Relaxed structures from a DFT study of an ordered monolayer of the silanetriol C2H8O3Si (O-H* + R-Si(OH)3 → O-Si(OH)2R* + H2O, R = ethyl) on hydroxylated α-Al2O3(0001), with 15.3 bridging OH per nm²

They can include metastable forms, forms that only their symmetry keeps from distorting, and reference structures, such as a clean host or a free molecule. Many lattices were held, and may come from another functional. Learned potentials proposed many of the starting structures, and made any amorphous part.

A free molecule (2 C, 8 H, 3 O and 1 Si atoms), relaxed in rev-vdW-DF2:
14
pbc="F F F"
O 1.373 -1.317 -0.401
Si 0.282 -0.164 -0.862
O -0.474 -0.531 -2.296
O 1.071 1.253 -1.181
C -0.899 -0.006 0.567
C -0.235 0.451 1.877
H 2.192 -1.402 -0.916
H -0.903 -1.397 -2.387
H 0.869 1.685 -2.026
H -1.693 0.701 0.27
H -1.4 -0.98 0.714
H 0.537 -0.264 2.199
H -0.971 0.542 2.689
H 0.251 1.43 1.754

A free molecule (2 C, 8 H, 3 O and 1 Si atoms), relaxed in rev-vdW-DF2:
14
pbc="F F F"
O -1.244 1.32 1.078
Si -0.029 0.204 0.981
O 0.984 0.741 2.171
O -0.575 -1.337 1.26
C 0.775 0.129 -0.699
C -0.174 -0.294 -1.832
H -2.027 1.181 0.523
H 1.772 0.211 2.364
H -1.048 -1.505 2.092
H 1.205 1.124 -0.907
H 1.63 -0.568 -0.645
H 0.341 -0.312 -2.805
H -0.586 -1.298 -1.652
H -1.022 0.403 -1.929

A slab (7 Al, 2 C, 9 H, 14 O and 1 Si atoms), relaxed in rev-vdW-DF2 with the first 5 atoms held:
33
Lattice="4.4914 -1.5559 0 -0.8983 4.6676 0 0 0 30" pbc="T T F"
Al 0.001 0 1
O 2.917 -0.966 1.137
O 1.299 1.069 1.137
O 3.871 1.453 1.137
Al 0.899 2.593 2.002
Al 2.696 0.52 2.299
O -0.216 1.626 3.302
O 2.302 2.115 3.288
O 0.618 4.044 3.306
Al 0 0.002 4.184
Al 0.902 2.595 4.636
O 1.136 0.973 5.497
O 3.851 1.675 5.512
O 2.224 3.571 5.501
Al 2.705 0.502 6.42
Al 0.007 0.003 6.799
O 1.587 -0.44 7.534
H 0.338 2.317 7.486
O 4.141 0.057 7.587
O 2.58 2.076 7.926
H 1.851 -0.496 8.493
H 0.162 1.283 9.178
Si 2.214 2.076 9.543
O 0.901 1.134 9.83
O 1.736 3.667 9.806
H 1.133 3.812 10.558
H 3.969 0.826 10.872
C 3.329 1.705 11.011
H -0.537 4.158 11.13
H 1.859 0.642 12.276
C 2.497 1.539 12.299
H 1.831 2.399 12.483
H 3.161 1.45 13.175

A slab (7 Al, 2 C, 9 H, 14 O and 1 Si atoms), relaxed in rev-vdW-DF2 with the first 5 atoms held:
33
Lattice="4.4914 -1.5559 0 -0.8983 4.6676 0 0 0 30" pbc="T T F"
Al 0.001 0 1
O 2.917 -0.966 1.137
O 1.299 1.069 1.137
O 3.871 1.453 1.137
Al 0.899 2.593 2.002
Al 2.695 0.518 2.3
O -0.215 1.625 3.302
O 2.297 2.11 3.305
O 0.612 4.046 3.29
Al 0.001 0.001 4.181
Al 0.901 2.594 4.639
O 3.085 -1.051 5.493
O 1.111 0.935 5.505
O -0.61 3.238 5.511
Al 2.69 0.534 6.433
Al 3.589 3.109 6.786
O 2.374 2.024 7.52
H 0.395 2.174 7.544
O 4.096 0.025 7.599
O 1.418 -0.384 7.905
H 2.193 2.021 8.492
H 3.674 0.36 9.147
Si 1.706 -0.448 9.545
O 1.261 2.62 9.759
O 3.006 0.492 9.879
H 1.731 2.41 10.586
H -0.101 0.775 10.828
C 0.557 -0.086 10.988
H 3.537 2.123 11.112
C 1.373 0.118 12.283
H 1.997 1.025 12.259
H 1.158 3.943 12.489
H 0.696 0.206 13.149

A slab (7 Al, 2 C, 9 H, 14 O and 1 Si atoms), relaxed in rev-vdW-DF2 with the first 5 atoms held:
33
Lattice="4.4914 -1.5559 0 -0.8983 4.6676 0 0 0 30" pbc="T T F"
Al 0.001 0 1
O 2.917 -0.966 1.137
O 1.299 1.069 1.137
O 3.871 1.453 1.137
Al 0.899 2.593 2.002
Al 2.696 0.52 2.301
O -0.217 1.625 3.302
O 2.3 2.115 3.29
O 0.617 4.044 3.305
Al -0.001 0.002 4.178
Al 0.902 2.594 4.642
O 1.138 0.97 5.501
O 3.85 1.67 5.508
O 2.221 3.577 5.506
Al 2.709 0.513 6.454
Al 0.006 -0.002 6.769
O 1.574 -0.42 7.545
H 0.382 2.251 7.544
O 4.145 0.034 7.606
O 2.553 2.038 7.885
H 0.803 4.028 8.502
H -0.011 1.09 9.223
Si 2.554 2.291 9.528
O 1.035 2.975 9.753
O 0.06 0.347 9.881
H 0.886 3.43 10.601
H 3.509 0.346 10.855
C 2.738 1.113 10.984
H 1.763 0.618 11.085
C 3.01 1.91 12.278
H -0.499 3.965 12.274
H 2.261 2.702 12.454
H 2.983 1.238 13.152

A slab (21 Al, 4 C, 21 H, 40 O and 2 Si atoms), relaxed in rev-vdW-DF2 with the first 15 atoms held:
88
Lattice="2.6948 7.7793 0 -5.3896 6.2234 0 0 0 30" pbc="T T F"
Al -0.897 4.668 1
Al -5.389 6.224 1
Al -1.796 9.335 1
O -0.621 3.009 1.137
O -2.472 5.258 1.137
O 0.401 5.737 1.137
O -4.091 7.293 1.137
O -1.519 7.677 1.137
O 1.121 8.369 1.137
O -3.37 9.925 1.137
O -0.498 10.404 1.137
O -2.417 12.344 1.137
Al 0.899 2.594 2.002
Al -3.592 4.149 2.002
Al 0.001 7.261 2.002
Al -1.793 2.074 2.298
Al 1.797 5.188 2.3
Al -2.695 6.741 2.298
O -0.216 1.62 3.3
O -2.195 3.664 3.296
O 0.615 4.04 3.297
O -3.878 5.6 3.304
O -1.117 6.293 3.284
O 1.405 6.785 3.305
O -3.097 8.335 3.3
O -0.273 8.716 3.302
O -2.011 10.955 3.3
Al -0.901 4.672 4.164
Al -5.385 6.228 4.196
Al -1.794 9.328 4.169
Al 0.89 2.59 4.642
Al 0.008 7.269 4.642
Al -0.899 11.922 4.64
O -0.631 3.198 5.516
O -2.288 5.145 5.483
O 0.212 5.62 5.458
O -4.29 7.185 5.525
O -1.523 7.898 5.479
O 1.325 8.264 5.538
O -3.17 9.838 5.494
O -0.686 10.305 5.533
O -2.411 12.545 5.528
Al 1.777 5.182 6.415
Al -2.685 6.728 6.437
Al 0.903 9.842 6.491
Al -0.909 4.676 6.741
Al -1.804 9.354 6.747
Al -2.69 13.976 6.815
O 0.637 4.165 7.537
O -3.822 5.742 7.648
O -1.297 6.213 7.64
O 1.524 6.616 7.611
O -2.97 8.217 7.603
H -3.876 8.617 7.579
O -0.289 8.836 7.597
O -2.02 3.56 7.696
H -2.927 3.956 7.746
H -0.552 6.858 7.664
O -0.421 1.446 7.862
O -2.2 10.779 7.867
H 0.755 4.482 8.458
H -3.689 6.139 8.537
H 1.511 6.386 8.559
H -0.191 8.954 8.557
H -2.428 8.505 9.084
H -1.119 3.594 9.249
Si -0.373 1.568 9.525
Si -2.344 10.657 9.521
O -0.509 3.184 9.927
O -2.238 9.042 9.924
O 1.522 4.995 9.953
O -4.314 7.239 10.099
H 0.825 4.347 10.247
H -3.902 4.915 10.293
H 1.134 7.299 10.303
H -3.602 7.889 10.313
H 0.009 8.649 10.258
H -2.826 3.52 10.396
C 1.052 8.381 10.499
C -1.166 11.629 10.571
C 1.256 8.625 12.01
C -1.511 11.479 12.066
H -1.492 1.917 12.257
H 2.237 8.253 12.341
H -2.529 11.839 12.279
H -1.453 10.429 12.392
H 0.48 8.107 12.595
H -3.507 4.281 12.687

A slab (21 Al, 4 C, 21 H, 40 O and 2 Si atoms), relaxed in rev-vdW-DF2 with the first 15 atoms held:
88
Lattice="1.7966 12.4468 0 -4.4914 1.5559 0 0 0 30" pbc="T T F"
Al -4.49 1.556 1
Al -0.897 4.668 1
Al -1.796 9.335 1
O -1.574 0.59 1.137
O -3.192 2.625 1.137
O -0.621 3.009 1.137
O -2.472 5.258 1.137
O 0.401 5.737 1.137
O -1.519 7.677 1.137
O 1.121 8.369 1.137
O -0.498 10.404 1.137
O -2.417 12.344 1.137
Al -3.592 4.149 2.002
Al 0.001 7.261 2.002
Al -0.897 11.929 2.002
Al -1.795 2.074 2.305
Al -2.694 6.74 2.298
Al 0.9 9.858 2.298
O -0.218 1.624 3.301
O -2.196 3.676 3.305
O -3.87 5.606 3.306
O -1.117 6.287 3.301
O -3.094 8.329 3.294
O -0.287 8.709 3.294
O -2.011 10.961 3.295
O 0.507 11.449 3.293
O -1.177 13.377 3.304
Al -4.487 1.556 4.189
Al -0.895 4.667 4.188
Al -1.802 9.336 4.16
Al -3.596 4.15 4.65
Al -0.005 7.263 4.632
Al -0.892 11.927 4.642
O -3.37 2.51 5.495
O -0.629 3.243 5.495
O -2.297 5.169 5.546
O 0.181 5.646 5.525
O -1.527 7.869 5.511
O -3.167 9.815 5.466
O -0.646 10.292 5.49
O -2.424 12.561 5.518
O 0.419 12.908 5.512
Al -1.78 2.066 6.428
Al -2.739 6.753 6.447
Al 0.935 9.836 6.447
Al -1.75 9.332 6.727
Al -0.007 0.005 6.801
Al -0.951 4.694 6.804
O -2.925 1.06 7.581
O -2.08 3.529 7.647
O 0.594 4.228 7.635
H 0.643 7.227 7.598
O -2.979 8.288 7.617
O -0.223 8.83 7.575
O -2.156 10.856 7.614
H -1.444 11.538 7.628
O -0.388 1.562 7.654
H -4.104 3.727 7.689
O -1.327 6.177 7.868
O 0.753 11.334 7.854
H -2.76 1.096 8.538
H -1.737 3.209 8.501
H -0.222 9.155 8.509
H -3.743 6.072 8.56
H -2.897 7.757 8.979
Si -1.402 6.32 9.529
Si 0.903 11.205 9.507
O -2.816 7.135 9.814
O -0.331 10.142 9.931
H -1.856 11.263 9.868
H -1.801 1.032 10.099
H -0.703 3.986 10.128
O -2.173 12.167 10.089
H -0.049 0.918 10.221
H -2.461 4.232 10.199
O -0.247 7.311 10.204
C -0.987 0.378 10.445
H 0.584 6.825 10.427
C -1.487 4.691 10.459
H -0.163 9.329 10.458
C -1.393 4.868 11.985
C 0.667 12.602 11.961
H -0.293 12.116 12.196
H -0.394 5.222 12.282
H 1.478 11.968 12.349
H -2.128 5.602 12.351
H -1.098 1.113 12.506
H -1.585 3.916 12.507

A slab (21 Al, 4 C, 21 H, 40 O and 2 Si atoms), relaxed in rev-vdW-DF2 with the first 15 atoms held:
88
Lattice="2.6948 7.7793 0 -5.3896 6.2234 0 0 0 30" pbc="T T F"
Al -0.897 4.668 1
Al -5.389 6.224 1
Al -1.796 9.335 1
O -0.621 3.009 1.137
O -2.472 5.258 1.137
O 0.401 5.737 1.137
O -4.091 7.293 1.137
O -1.519 7.677 1.137
O 1.121 8.369 1.137
O -3.37 9.925 1.137
O -0.498 10.404 1.137
O -2.417 12.344 1.137
Al 0.899 2.594 2.002
Al -3.592 4.149 2.002
Al 0.001 7.261 2.002
Al -2.694 6.744 2.298
Al 0.897 9.853 2.3
Al -3.592 11.409 2.301
O -0.22 1.625 3.299
O -2.194 3.661 3.302
O 0.612 4.045 3.298
O -3.872 5.601 3.286
O -1.113 6.295 3.301
O 1.396 6.783 3.3
O -3.093 8.338 3.304
O -0.284 8.713 3.299
O -2.013 10.954 3.306
Al -0.903 4.67 4.172
Al -5.383 6.222 4.163
Al -1.796 9.333 4.192
Al 0.892 2.598 4.641
Al 0.002 7.267 4.643
Al -0.895 11.92 4.645
O -0.615 3.222 5.532
O -2.283 5.153 5.483
O 0.223 5.612 5.502
O -4.279 7.183 5.49
O -1.515 7.905 5.518
O 1.288 8.283 5.518
O -3.208 9.818 5.524
O -0.683 10.282 5.526
O -2.418 12.573 5.475
Al -2.704 6.746 6.423
Al 1.799 5.202 6.452
Al 0.882 9.855 6.493
Al 2.686 7.788 6.735
Al -0.884 4.665 6.75
Al -1.829 9.356 6.799
O -2.068 3.592 7.606
O -3.866 5.752 7.625
O -1.3 6.241 7.607
O 1.51 6.711 7.572
H -0.508 6.838 7.608
O -2.237 10.906 7.643
O -0.39 1.53 7.699
H 0.397 2.132 7.735
O -2.99 8.223 7.651
H -1.492 11.55 7.702
O -0.338 8.976 7.84
O 0.576 4.323 7.854
H 1.781 6.399 8.473
H -2.656 7.985 8.547
H -1.967 3.479 8.567
H -3.765 6.01 8.557
H -1.302 5.574 9.077
H 1.811 8.618 9.232
Si 0.581 4.536 9.515
Si -0.311 8.932 9.512
O -0.941 5.129 9.907
O 1.689 5.682 10.004
O 1.181 8.341 9.958
O -1.463 7.866 10.052
H -1.603 10.957 10.097
H 0.263 2.198 10.235
H -2.565 3.493 10.254
H 1.396 6.596 10.262
H -1.209 6.937 10.272
H -3.441 8.931 10.399
C -0.654 10.513 10.434
C 0.907 3.034 10.548
C 0.67 3.33 12.042
C -0.7 10.251 11.954
H -0.375 3.615 12.235
H -1.521 9.568 12.215
H 0.237 9.801 12.318
H 1.312 4.152 12.394
H -0.855 11.192 12.504
H -4.495 8.666 12.655

A slab (21 Al, 9 H and 36 O atoms), relaxed in rev-vdW-DF2 with the first 15 atoms held:
66
Lattice="2.6948 7.7793 0 -5.3896 6.2234 0 0 0 30" pbc="T T F"
Al -0.897 4.668 1
Al -5.389 6.224 1
Al -1.796 9.335 1
O -0.621 3.009 1.137
O -2.472 5.258 1.137
O 0.401 5.737 1.137
O -4.091 7.293 1.137
O -1.519 7.677 1.137
O 1.121 8.369 1.137
O -3.37 9.925 1.137
O -0.498 10.404 1.137
O -2.417 12.344 1.137
Al 0.899 2.594 2.002
Al -3.592 4.149 2.002
Al 0.001 7.261 2.002
Al -1.796 2.075 2.3
Al 1.797 5.186 2.3
Al -2.694 6.743 2.301
O -0.217 1.623 3.301
O -2.194 3.668 3.298
O 0.614 4.044 3.296
O -3.876 5.602 3.298
O -1.113 6.291 3.299
O 1.401 6.78 3.301
O -3.093 8.335 3.299
O -0.28 8.715 3.297
O -2.015 10.96 3.3
Al 0 0.002 4.183
Al -0.899 4.666 4.178
Al -1.795 9.335 4.183
Al 0.893 2.59 4.638
Al -3.592 4.154 4.637
Al 0.004 7.265 4.642
O -0.621 3.224 5.513
O -2.289 5.157 5.498
O 0.226 5.619 5.497
O -4.277 7.182 5.514
O -1.51 7.905 5.497
O 1.308 8.265 5.509
O -3.189 9.818 5.498
O -0.692 10.306 5.508
O -2.411 12.569 5.517
Al -2.679 6.756 6.435
Al -3.591 11.405 6.414
Al 0.873 9.862 6.462
Al -0.018 0.027 6.78
Al -0.892 4.684 6.768
Al -1.8 9.345 6.788
O 0.633 4.128 7.646
O 1.519 6.655 7.636
O -0.287 8.881 7.641
O -0.489 1.506 7.71
O -1.99 3.567 7.694
O -3.867 5.726 7.691
O -1.314 6.212 7.651
H -0.606 6.89 7.75
O -2.933 8.209 7.661
H -3.767 8.722 7.651
O -2.282 10.858 7.697
H -2.783 4.12 7.834
H -1.689 11.621 7.831
H 0.004 2.292 8.004
H 0.754 4.469 8.549
H -3.655 6.203 8.517
H 1.794 6.452 8.546
H -0.103 9.199 8.541
